Relaxed structures from a DFT study of interstitial O in amorphous InGaZnO4 (cooled at 270 K/ps)

They can include metastable forms and reference structures, such as a clean host or a free molecule. Learned potentials proposed many of the starting structures, and made any amorphous part.

A periodic cell (Ga24In24O97Zn24), relaxed in r2SCAN:
169
Lattice="12.9558 0 0 0 12.9558 0 0 0 12.9558" pbc="T T T"
O 9.651 6.59 0.066
Zn 4.629 12.153 0.137
O 4.615 4.362 0.181
Ga 10.209 4.878 0.185
O 10.54 1.365 0.418
Zn 4.558 2.224 0.663
Zn 7.618 3.404 0.744
Ga 1.968 10.751 0.72
Zn 12.125 0.171 0.887
O 10.094 9.424 0.922
O 5.928 10.559 0.941
Ga 5.21 6.006 0.994
O 7.87 12.702 1.048
O 11.808 4.47 1.06
O 2.548 1.522 1.161
O 0.417 11.555 1.243
O 3.656 6.964 1.334
O 9.373 3.74 1.367
In 0.444 5.789 1.404
O 1.738 4.163 1.545
O 12.29 7.604 1.464
Zn 10.147 7.612 1.608
O 4.912 0.288 1.67
O 6.216 2.569 1.844
Ga 10.986 2.839 1.754
O 12.54 1.797 1.98
O 3.107 10.204 2.023
Zn 9.466 10.842 2.017
Ga 6.648 0.7 2.127
Ga 1.263 2.504 2.125
O 10.962 12.006 2.318
O 6.16 5.41 2.434
Zn 3.719 8.345 2.647
Ga 6.146 10.246 2.768
Zn 3.317 0.636 2.851
O 5.676 8.499 2.902
Ga 5.734 3.777 3.237
O 7.933 10.64 3.208
In 12.868 11.438 3.249
O 1.051 6.336 3.369
O 10.331 7.228 3.431
O 9.534 1.938 3.51
Zn 10.488 0.289 3.636
O 10.649 2.923 3.704
O 3.967 3.912 3.671
In 12.379 7.601 3.711
Zn 6.183 6.871 3.786
Ga 3.224 10.767 3.814
O 5.008 11.282 3.85
O 7.177 0.521 3.859
O 1.645 2.068 3.887
Zn 2.753 5.514 3.87
O 1.983 12.143 3.915
O 12.703 9.609 4.056
O 4.306 1.359 4.354
O 3.039 9.045 4.418
O 7.048 3.431 4.485
O 4.415 6.498 4.719
O 12.182 12.832 4.751
Ga 8.032 1.845 4.898
Ga 3.098 2.736 4.924
Ga 8.366 11.125 4.934
O 7.602 6.587 4.987
In 9.387 7.611 5.249
O 9.445 12.651 5.228
In 5.506 12.868 5.224
In 1.078 0.58 5.429
O 9.373 9.706 5.524
Zn 11.206 3.073 5.611
O 2.42 4.49 5.634
Ga 4.001 8.082 5.643
In 8.168 4.713 5.684
O 11.571 7.703 5.84
Zn 12.357 9.55 5.933
O 9.26 2.813 6.043
O 6.988 11.456 6.132
O 6.857 1.31 6.392
O 2.423 1.781 6.44
O 12.296 4.391 6.405
O 5.375 9.073 6.362
Ga 10.933 12.784 6.398
Zn 4.045 5.454 6.459
O 9.821 5.799 6.483
O 4.14 12.196 6.702
O 11.793 1.47 6.935
Ga 1.124 4.726 6.918
O 3.097 7.118 6.915
O 11.372 11.072 6.932
Ga 11.616 6.142 6.958
O 0.921 9.643 7.093
O 0.413 6.35 7.534
O 8.427 8.029 7.489
O 0.896 12.685 7.474
O 7.385 4.524 7.576
Ga 6.607 8.305 7.56
In 9.772 9.708 7.6
In 7.712 12.646 7.63
O 4.838 4.272 7.711
In 4.689 10.571 7.832
O 9.661 0.371 7.878
Zn 9.934 2.295 7.882
In 6.253 2.611 7.927
In 1.614 7.989 8.013
In 2.925 0.455 8.058
O 5.55 6.949 8.21
Zn 8.907 5.944 8.315
O 1.905 4.062 8.445
In 12.921 10.848 8.467
Ga 12.786 0.945 8.591
O 11.417 9.131 8.737
O 3.337 9.279 8.837
O 4.398 1.804 8.875
Ga 6.226 5.333 8.875
O 6.246 9.589 8.884
O 8.694 10.997 8.892
O 9.566 3.769 9.014
O 10.833 6.22 8.986
O 7.047 0.89 9.158
In 3.722 3.731 9.432
O 3.98 12.001 9.44
O 11.873 12.501 9.491
O 1.491 1.222 9.605
O 11.962 2.489 9.591
O 7.669 6.18 9.795
In 4.166 7.529 9.752
O 6.389 3.559 9.903
Ga 11.061 4.486 9.885
O 2.018 7.177 9.912
In 9.817 12.465 9.896
In 0.873 3.261 10.019
Ga 10.956 7.865 9.965
Zn 7.72 9.682 10.066
O 1.06 10.87 10.211
In 5.37 0.51 10.338
O 4.634 5.505 10.264
O 12.759 4.95 10.526
In 3.016 10.478 10.62
In 8.357 3.147 10.737
O 9.331 8.386 10.687
O 9.652 1.323 10.832
Ga 0.68 6.506 10.944
O 2.501 3.286 11.283
O 12.234 7.658 11.272
Zn 12.773 11.913 11.253
Zn 11.377 1.942 11.53
O 10.358 3.94 11.539
Zn 5.773 4.545 11.574
O 4.074 8.779 11.557
O 5.882 11.931 11.611
In 8.025 6.812 11.737
O 11.493 10.586 11.783
O 8.935 11.903 11.819
In 2.19 1.046 11.949
O 4.268 1.27 11.941
O 7.494 9.603 11.986
Zn 9.645 9.907 12.035
O 0.074 0.746 12.073
O 7.607 4.686 12.184
O 7.561 1.948 12.327
O 2.822 11.799 12.383
O 1.589 6.169 12.537
Ga 8.923 0.734 12.627
Zn 5.719 8.956 12.718
Ga 7.25 11.371 12.672
Zn 2.681 4.48 12.821
O 6.172 7.069 12.759
Zn 2.76 7.799 12.761
O 1.456 9.228 12.796
In 12.315 9.077 12.915

A periodic cell (Ga24In24O97Zn24), relaxed in HSE06:
169
Lattice="12.9558 0 0 0 12.9558 0 0 0 12.9558" pbc="T T T"
O 9.637 6.568 0.069
O 4.609 4.379 0.168
Ga 10.207 4.867 0.186
Zn 4.625 12.134 0.154
O 10.554 1.366 0.407
Zn 4.556 2.211 0.652
Zn 7.624 3.408 0.745
Ga 1.967 10.76 0.732
Zn 12.149 0.18 0.893
O 10.085 9.399 0.928
O 5.941 10.569 0.946
Ga 5.211 6.016 0.975
O 7.851 12.735 1.034
O 2.553 1.533 1.145
O 11.806 4.474 1.059
O 3.674 6.99 1.321
O 0.469 11.615 1.295
O 9.383 3.731 1.369
In 0.441 5.776 1.402
O 1.736 4.164 1.535
O 12.294 7.585 1.455
Zn 10.143 7.591 1.603
O 4.909 0.303 1.666
Ga 10.996 2.84 1.745
O 6.209 2.58 1.843
O 12.552 1.817 1.968
O 3.126 10.222 2.021
Zn 9.51 10.802 2.049
Ga 6.642 0.715 2.129
Ga 1.275 2.505 2.115
O 10.983 11.993 2.332
O 6.143 5.421 2.424
Zn 3.756 8.369 2.636
Ga 6.167 10.259 2.77
Zn 3.317 0.649 2.857
O 5.702 8.518 2.922
Ga 5.735 3.792 3.232
O 7.952 10.649 3.218
In 12.879 11.434 3.265
O 1.039 6.328 3.359
O 10.352 7.23 3.427
O 9.547 1.93 3.53
Zn 10.488 0.27 3.647
O 10.646 2.884 3.692
O 3.976 3.908 3.691
In 12.389 7.603 3.694
Zn 6.196 6.87 3.785
Ga 3.246 10.768 3.813
O 7.171 0.551 3.862
O 1.671 2.037 3.865
Zn 2.749 5.508 3.879
O 5.025 11.291 3.852
O 1.994 12.122 3.943
O 12.702 9.604 4.05
O 4.308 1.348 4.37
O 3.059 9.05 4.413
O 7.053 3.466 4.48
O 4.421 6.502 4.72
O 12.206 12.827 4.759
Ga 8.016 1.883 4.892
Ga 3.098 2.722 4.921
Ga 8.376 11.111 4.948
O 7.634 6.583 4.966
In 9.407 7.601 5.227
O 9.473 12.611 5.23
In 5.516 12.872 5.231
In 1.1 0.549 5.427
O 9.35 9.675 5.548
Zn 11.204 3.07 5.596
O 2.41 4.477 5.633
Ga 4.005 8.081 5.639
In 8.164 4.726 5.709
O 11.583 7.689 5.818
Zn 12.362 9.533 5.931
O 9.259 2.836 6.036
O 7.002 11.479 6.128
O 6.859 1.337 6.395
O 2.414 1.764 6.428
O 12.291 4.395 6.386
O 5.357 9.072 6.386
Ga 10.941 12.77 6.406
Zn 4.034 5.445 6.45
O 9.816 5.827 6.487
O 4.167 12.208 6.726
O 11.78 1.457 6.945
Ga 1.112 4.721 6.91
Ga 11.617 6.141 6.94
O 3.097 7.116 6.905
O 11.371 11.056 6.931
O 0.907 9.614 7.115
O 0.409 6.343 7.526
O 8.402 8.041 7.534
O 0.896 12.671 7.472
O 7.375 4.538 7.581
Ga 6.586 8.328 7.593
In 9.76 9.707 7.61
In 7.708 12.661 7.623
O 4.838 4.278 7.716
In 4.665 10.571 7.842
O 9.648 0.368 7.875
Zn 9.946 2.292 7.873
In 6.243 2.615 7.939
In 1.622 7.968 8.007
In 2.92 0.46 8.054
Zn 8.889 6.034 8.313
O 5.548 6.973 8.267
O 1.895 4.049 8.429
In 12.914 10.835 8.462
Ga 12.785 0.922 8.596
O 11.39 9.135 8.744
O 3.337 9.268 8.848
O 4.382 1.815 8.872
Ga 6.222 5.334 8.883
O 6.246 9.644 8.875
O 8.705 11.008 8.888
O 9.575 3.748 9.025
O 10.816 6.231 8.994
O 6.998 0.868 9.139
In 3.705 3.734 9.416
O 3.953 12 9.442
O 11.862 12.476 9.487
O 1.492 1.214 9.588
O 11.973 2.454 9.597
O 7.663 6.17 9.813
In 4.144 7.516 9.773
O 6.404 3.556 9.895
Ga 11.04 4.508 9.886
O 2.008 7.161 9.901
In 9.809 12.477 9.887
In 0.864 3.247 9.992
Ga 10.94 7.87 9.972
Zn 7.716 9.714 10.066
O 1.051 10.836 10.199
In 5.337 0.499 10.327
O 4.617 5.487 10.258
O 12.756 4.938 10.487
In 3.004 10.477 10.612
In 8.364 3.162 10.738
O 9.323 8.383 10.71
O 9.647 1.322 10.823
Ga 0.671 6.486 10.933
Zn 12.773 11.884 11.245
O 2.475 3.289 11.262
O 12.233 7.642 11.258
Zn 11.379 1.924 11.514
O 10.354 3.953 11.536
Zn 5.77 4.527 11.562
O 4.059 8.78 11.551
O 5.877 11.964 11.625
In 8.025 6.794 11.741
O 11.509 10.569 11.835
O 8.946 11.916 11.82
In 2.187 1.046 11.948
O 4.247 1.284 11.915
O 7.49 9.646 11.978
O 0.093 0.721 12.061
Zn 9.643 9.914 12.051
O 7.599 4.687 12.184
O 7.589 1.97 12.322
O 2.823 11.783 12.378
O 1.571 6.17 12.532
Ga 8.932 0.745 12.623
Zn 5.73 8.971 12.7
Ga 7.25 11.404 12.67
Zn 2.674 4.478 12.804
O 6.188 7.083 12.757
Zn 2.742 7.805 12.766
O 1.437 9.232 12.838
In 12.314 9.031 12.903

A periodic cell (Ga24In24O97Zn24, charge -1, net moment 1 μB), relaxed in r2SCAN:
169
Lattice="12.9558 0 0 0 12.9558 0 0 0 12.9558" pbc="T T T"
In 12.453 9.027 0.051
Zn 4.62 12.144 0.149
O 4.626 4.339 0.177
O 9.553 6.68 0.164
Ga 10.115 4.984 0.387
O 10.423 1.494 0.522
Zn 4.511 2.192 0.689
Zn 7.556 3.44 0.712
Ga 2.042 10.534 0.668
Zn 11.968 0.278 0.927
O 5.972 10.577 0.948
Ga 5.254 5.971 0.973
O 9.951 9.569 1.057
O 7.905 12.735 1.093
O 2.535 1.496 1.211
O 0.31 10.831 1.176
O 11.689 4.508 1.267
O 3.681 6.884 1.32
In 0.432 5.736 1.391
O 9.242 3.814 1.498
O 1.747 4.136 1.532
O 12.249 7.544 1.477
O 4.925 0.271 1.687
Zn 10.048 7.776 1.671
O 6.191 2.569 1.844
Ga 10.86 2.858 1.919
O 3.253 10.042 1.919
O 12.504 1.83 2.025
Zn 9.404 11.121 1.999
Ga 1.235 2.489 2.131
Ga 6.639 0.722 2.153
O 11.015 12.15 2.286
O 6.173 5.396 2.443
Zn 3.786 8.231 2.656
Ga 6.179 10.231 2.767
Zn 3.284 0.546 2.86
O 5.737 8.478 2.918
In 12.947 11.379 3.144
Ga 5.725 3.771 3.244
O 7.927 10.717 3.225
O 1.048 6.312 3.345
O 10.285 7.186 3.433
O 10.373 2.355 3.641
O 2.044 12.074 3.616
Zn 10.737 0.502 3.659
O 3.957 3.886 3.676
In 12.364 7.575 3.668
Ga 3.261 10.705 3.683
Zn 6.203 6.838 3.805
O 5.03 11.256 3.844
O 7.216 0.6 3.876
O 1.575 2.1 3.929
Zn 2.718 5.456 3.852
O 12.672 9.575 4
O 4.307 1.325 4.336
O 3.041 9.018 4.37
O 7.029 3.471 4.506
O 4.399 6.499 4.695
O 12.295 12.618 4.698
Ga 3.092 2.678 4.913
Ga 8.413 11.204 4.919
Ga 7.96 1.891 4.994
O 7.585 6.612 5.067
O 9.487 12.743 5.125
In 9.371 7.667 5.233
In 5.499 12.835 5.231
Zn 11.093 3.041 5.304
O 9.397 9.759 5.521
In 0.777 0.857 5.568
O 2.393 4.439 5.629
Ga 3.98 8.085 5.631
In 8.162 4.734 5.772
O 11.586 7.708 5.758
Zn 12.32 9.61 5.848
O 9.216 2.856 6.014
O 12.248 4.385 6.082
O 7.062 11.517 6.15
O 5.343 9.107 6.339
Ga 10.918 12.809 6.345
O 6.799 1.311 6.42
O 11.794 1.513 6.432
O 2.422 1.72 6.44
Zn 4.005 5.442 6.411
O 9.803 5.885 6.562
Ga 11.641 6.091 6.709
O 4.166 12.184 6.728
Ga 1.027 4.57 6.867
O 3.063 7.106 6.884
O 11.365 11.104 6.911
O 0.869 9.553 7.046
O 0.333 6.214 7.513
O 8.414 8.125 7.471
Ga 6.581 8.328 7.51
O 7.359 4.458 7.621
In 9.76 9.792 7.613
O 0.861 12.691 7.585
In 7.781 12.735 7.646
O 4.787 4.263 7.669
O 9.773 0.458 7.875
In 4.676 10.564 7.869
Zn 10.428 2.364 7.967
In 6.226 2.613 7.958
In 1.537 7.892 7.976
In 2.952 0.419 8.064
O 5.559 6.929 8.094
Zn 8.925 6.301 8.349
O 1.736 3.842 8.384
In 12.9 10.759 8.433
O 11.386 9.185 8.749
O 3.303 9.244 8.805
O 4.383 1.806 8.86
Ga 6.222 5.338 8.855
O 6.245 9.567 8.878
O 8.7 11.091 8.909
Ga 0.027 0.68 8.968
O 12.079 2.243 9.147
O 9.717 3.791 9.08
O 7.061 0.905 9.202
O 10.701 6.457 9.193
In 3.608 3.778 9.326
O 3.993 11.955 9.468
O 11.859 12.31 9.64
In 4.175 7.516 9.666
O 7.634 6.217 9.772
O 2.014 7.062 9.839
O 1.644 1.038 9.86
O 6.386 3.548 9.909
In 9.819 12.591 9.927
Ga 10.92 4.836 10.021
Zn 7.727 9.725 10.048
In 0.768 3.162 10.112
Ga 10.98 8.084 10.146
O 4.678 5.529 10.18
O 1.053 10.723 10.158
In 5.321 0.556 10.36
O 12.704 4.928 10.446
In 3.001 10.398 10.636
In 8.355 3.198 10.689
O 9.242 8.413 10.712
O 9.751 1.456 10.896
Ga 0.684 6.444 10.925
O 2.584 3.471 11.124
Zn 12.69 11.516 11.313
O 12.265 7.578 11.353
Zn 5.695 4.47 11.526
O 4.157 8.717 11.494
O 11.404 10.156 11.634
O 5.915 12.035 11.649
O 10.284 4.143 11.66
In 7.996 6.8 11.729
Zn 11.255 2.339 11.792
O 8.988 11.993 11.851
In 2.092 0.978 12.033
O 4.178 1.259 11.972
O 0.182 2.289 12.018
O 7.474 9.703 11.964
O 7.541 4.708 12.155
Zn 9.554 9.842 12.152
O 7.537 1.987 12.294
O 0.208 0.023 12.432
O 2.854 11.695 12.415
O 1.575 6.109 12.526
Ga 8.899 0.805 12.631
O 1.598 9.094 12.562
Zn 2.865 7.67 12.696
Zn 5.74 8.986 12.713
Ga 7.269 11.435 12.685
Zn 2.673 4.419 12.786
O 6.202 7.107 12.807

A periodic cell (Ga24In24O97Zn24, charge -1, net moment 1 μB), relaxed in HSE06:
169
Lattice="12.9558 0 0 0 12.9558 0 0 0 12.9558" pbc="T T T"
In 12.559 8.959 -0.001
O 9.57 6.673 0.149
O 4.641 4.365 0.163
Zn 4.644 11.987 0.265
Ga 10.125 4.982 0.387
O 10.434 1.502 0.501
Zn 4.525 2.141 0.669
Zn 7.57 3.452 0.722
Ga 2.052 10.531 0.683
Zn 11.978 0.29 0.921
Ga 5.28 5.981 0.945
O 6.015 10.562 0.96
O 9.69 9.583 1.092
O 7.918 12.752 1.101
O 2.535 1.474 1.22
O 0.328 10.762 1.196
O 11.699 4.51 1.253
O 3.72 6.905 1.293
In 0.429 5.724 1.387
O 12.259 7.55 1.449
O 9.262 3.817 1.501
O 1.744 4.131 1.521
O 4.937 0.281 1.677
Zn 10.003 7.815 1.65
O 6.186 2.578 1.843
Ga 10.883 2.856 1.905
O 3.314 10.051 1.883
O 12.525 1.841 1.992
Zn 9.374 11.192 2.007
Ga 1.249 2.485 2.131
Ga 6.646 0.736 2.155
O 11.043 12.147 2.285
O 6.165 5.404 2.43
Zn 3.837 8.237 2.637
Ga 6.208 10.233 2.787
Zn 3.284 0.536 2.863
O 5.767 8.489 2.952
In 12.952 11.376 3.143
Ga 5.69 3.79 3.222
O 1.029 6.314 3.325
O 7.918 10.762 3.264
O 10.302 7.219 3.405
O 10.426 2.343 3.615
In 12.369 7.602 3.626
O 2.053 12.035 3.553
Zn 10.749 0.488 3.675
O 3.928 3.869 3.664
Ga 3.278 10.691 3.657
Zn 2.694 5.441 3.849
Zn 6.219 6.827 3.804
O 5.033 11.263 3.84
O 7.199 0.642 3.885
O 1.556 2.093 3.935
O 12.692 9.581 4.006
O 3.052 9.011 4.341
O 4.289 1.303 4.352
O 6.946 3.534 4.531
O 4.403 6.497 4.683
O 12.329 12.62 4.71
Ga 3.076 2.659 4.904
Ga 8.426 11.193 4.949
Ga 7.853 1.962 4.999
O 7.62 6.624 5.053
O 9.528 12.691 5.122
In 9.399 7.666 5.202
In 5.49 12.825 5.241
Zn 11.052 3.034 5.298
O 9.392 9.734 5.544
In 0.743 0.887 5.605
O 2.384 4.427 5.622
Ga 3.982 8.083 5.61
O 11.607 7.692 5.714
In 8.144 4.761 5.794
O 9.166 2.892 5.935
Zn 12.343 9.595 5.853
O 12.242 4.373 6.057
O 7.071 11.542 6.156
O 5.315 9.116 6.346
O 6.762 1.326 6.433
O 11.764 1.513 6.45
O 2.41 1.699 6.435
Zn 3.999 5.435 6.389
Ga 10.914 12.795 6.362
O 9.808 5.918 6.566
Ga 11.651 6.079 6.649
O 4.177 12.189 6.758
Ga 1.014 4.555 6.851
O 3.067 7.108 6.862
O 11.377 11.095 6.921
O 0.852 9.518 7.091
O 0.325 6.2 7.489
O 8.396 8.16 7.505
Ga 6.566 8.357 7.508
O 7.335 4.434 7.615
In 9.763 9.798 7.618
O 0.862 12.69 7.631
O 4.776 4.269 7.665
In 7.761 12.754 7.651
O 9.753 0.455 7.878
In 4.641 10.56 7.886
Zn 10.489 2.321 8.035
In 6.192 2.607 7.98
In 1.547 7.852 7.968
In 2.948 0.425 8.067
O 5.578 6.944 8.103
O 1.712 3.802 8.349
Zn 8.946 6.379 8.358
In 12.89 10.735 8.453
O 3.292 9.231 8.818
O 11.358 9.198 8.778
O 4.35 1.823 8.863
Ga 6.24 5.342 8.852
O 6.229 9.601 8.859
O 8.706 11.103 8.892
Ga 0.055 0.616 9.059
O 9.748 3.765 9.088
O 6.984 0.867 9.194
O 12.1 2.175 9.227
O 10.689 6.465 9.243
In 3.588 3.811 9.295
O 3.961 11.944 9.487
In 4.187 7.51 9.654
O 11.83 12.269 9.662
O 7.658 6.197 9.771
O 2.035 7.019 9.814
O 1.663 1.034 9.909
O 6.413 3.538 9.905
In 9.802 12.591 9.924
Ga 10.92 4.838 10.026
Zn 7.73 9.737 10.012
In 0.791 3.14 10.104
O 4.714 5.536 10.156
Ga 10.978 8.088 10.172
O 1.041 10.742 10.172
In 5.259 0.551 10.375
O 12.706 4.895 10.431
In 2.976 10.376 10.644
In 8.363 3.213 10.695
O 9.236 8.411 10.733
O 9.732 1.455 10.873
Ga 0.713 6.39 10.904
O 2.55 3.65 11.061
O 12.324 7.571 11.303
Zn 12.652 11.483 11.344
Zn 5.697 4.449 11.508
O 4.179 8.713 11.466
O 10.289 4.143 11.66
In 8.016 6.773 11.72
O 11.406 10.097 11.713
O 5.895 12.129 11.733
Zn 11.249 2.331 11.764
O 4.112 1.385 11.903
O 7.44 9.764 11.901
O 8.995 12.013 11.85
O 0.194 2.294 12.044
In 2.101 0.879 12.072
O 7.545 4.708 12.152
Zn 9.535 9.819 12.175
O 7.564 2.011 12.305
O 0.186 0.044 12.393
O 2.878 11.691 12.438
O 1.565 6.133 12.538
O 1.665 9.12 12.518
Ga 8.907 0.82 12.625
Zn 2.895 7.661 12.671
Zn 5.78 8.985 12.673
Ga 7.283 11.463 12.668
Zn 2.692 4.435 12.791
O 6.249 7.117 12.803

A periodic cell (Ga24In24O97Zn24, charge -2), relaxed in r2SCAN:
169
Lattice="12.9558 0 0 0 12.9558 0 0 0 12.9558" pbc="T T T"
In 12.352 8.995 0.127
Zn 4.543 12.205 0.102
O 4.561 4.308 0.186
Ga 10.113 5.023 0.403
O 9.39 6.69 0.373
O 10.498 1.373 0.556
Zn 4.437 2.194 0.683
Zn 7.549 3.407 0.704
Ga 1.971 10.513 0.698
Ga 5.25 5.957 0.897
O 5.982 10.586 0.927
Zn 12.02 0.06 0.992
O 10.065 9.587 1.042
O 7.903 12.756 1.069
O 11.697 4.492 1.216
O 0.249 10.866 1.235
O 2.531 1.458 1.26
O 3.685 6.887 1.287
O 9.284 3.721 1.402
In 0.412 5.73 1.393
O 12.189 7.509 1.545
O 1.764 4.149 1.59
O 4.913 0.243 1.683
O 6.163 2.556 1.814
Ga 10.934 2.797 1.826
Zn 10.013 7.811 1.767
O 12.566 1.73 1.945
O 3.227 10.028 1.913
Zn 9.408 11.116 1.999
Ga 6.623 0.715 2.125
Ga 1.237 2.484 2.141
O 6.144 5.404 2.401
O 10.999 12.101 2.407
Zn 3.791 8.213 2.64
Ga 6.174 10.24 2.741
Zn 3.283 0.507 2.867
O 5.737 8.488 2.901
Ga 5.683 3.784 3.192
O 7.927 10.72 3.203
In 12.943 11.35 3.247
O 0.999 6.283 3.366
O 10.248 7.179 3.508
O 10.547 2.426 3.61
O 2.043 12.044 3.631
Zn 10.753 0.561 3.673
O 3.928 3.877 3.666
Ga 3.261 10.681 3.679
Zn 2.674 5.419 3.802
Zn 6.192 6.832 3.766
In 12.319 7.506 3.759
O 5.026 11.249 3.835
O 7.198 0.608 3.854
O 1.53 2.135 3.961
O 12.676 9.515 4.03
O 4.286 1.316 4.327
O 3.049 8.998 4.368
O 6.939 3.504 4.495
O 4.371 6.5 4.647
O 12.307 12.668 4.743
Ga 3.079 2.678 4.908
Ga 8.42 11.225 4.896
Ga 7.87 1.928 4.972
O 7.517 6.647 5.094
O 9.493 12.756 5.122
In 5.488 12.832 5.221
Zn 11.054 3.134 5.336
In 9.335 7.667 5.297
O 9.376 9.774 5.51
In 0.752 0.932 5.621
O 2.344 4.452 5.608
Ga 4.009 8.076 5.621
In 8.113 4.753 5.766
O 9.159 2.886 5.888
O 11.522 7.725 5.871
Zn 12.342 9.548 5.885
O 7.062 11.526 6.127
O 12.14 4.434 6.285
Zn 3.986 5.419 6.334
O 5.361 9.12 6.321
Ga 10.919 12.835 6.344
O 6.774 1.304 6.409
O 2.45 1.731 6.446
O 11.768 1.564 6.474
O 9.733 5.896 6.562
O 4.163 12.185 6.719
Ga 0.98 4.625 6.858
O 3.174 7.111 6.942
O 11.391 11.119 6.871
Ga 11.565 6.183 7.005
O 0.945 9.569 7.013
O 0.417 6.314 7.447
O 8.439 8.172 7.49
Ga 6.606 8.369 7.489
O 4.814 4.27 7.582
O 7.369 4.409 7.626
In 9.802 9.829 7.586
O 0.89 12.708 7.595
In 7.791 12.732 7.631
O 9.776 0.481 7.877
In 4.698 10.583 7.863
In 6.25 2.597 7.973
In 1.62 7.928 7.993
In 2.974 0.435 8.064
Zn 10.596 2.344 8.053
O 5.675 6.966 8.163
O 1.695 3.822 8.333
Zn 8.944 6.371 8.352
In 12.942 10.774 8.373
O 11.427 9.209 8.716
O 4.39 1.835 8.841
O 3.354 9.251 8.809
Ga 6.283 5.329 8.869
O 6.286 9.623 8.851
O 8.741 11.098 8.9
O 10.847 6.516 8.957
Ga 0.104 0.626 9.055
O 9.812 3.771 9.063
O 7.034 0.853 9.191
In 3.599 3.845 9.189
O 12.158 2.167 9.285
O 3.997 11.963 9.461
O 11.866 12.249 9.591
In 4.219 7.523 9.686
O 7.761 6.065 9.8
O 1.715 1.001 9.893
O 6.426 3.513 9.917
O 2.037 7.109 9.885
In 9.833 12.623 9.919
Ga 10.937 4.929 9.974
Zn 7.774 9.712 10.023
O 4.749 5.542 10.128
O 1.042 10.599 10.132
In 0.834 3.217 10.162
Ga 11.03 8.217 10.191
O 12.721 4.978 10.328
In 5.282 0.605 10.37
In 3.007 10.428 10.624
In 8.438 3.317 10.722
O 9.229 8.326 10.683
O 9.934 1.471 10.947
Ga 0.681 6.452 10.927
O 2.707 3.67 11.008
Zn 12.641 11.351 11.27
O 12.2 7.489 11.403
Zn 5.579 4.349 11.495
O 10.027 4.63 11.545
O 4.123 8.755 11.512
O 11.337 9.961 11.517
O 5.878 12.071 11.649
Zn 11.702 1.728 11.79
In 8.018 6.687 11.761
O 9 12.009 11.835
O 7.488 9.752 11.938
O 4.067 1.222 11.988
In 1.916 0.933 12.098
O 0.445 2.536 12.097
O 7.622 1.995 12.227
O 7.36 4.694 12.229
Zn 9.492 9.793 12.161
O 12.882 12.937 12.245
O 2.76 11.682 12.432
O 1.541 6.102 12.541
Ga 8.978 0.83 12.609
O 1.49 9.055 12.648
Zn 2.823 7.677 12.692
Zn 5.748 9.004 12.707
Ga 7.255 11.489 12.661
Zn 2.59 4.368 12.77
O 6.181 7.132 12.754
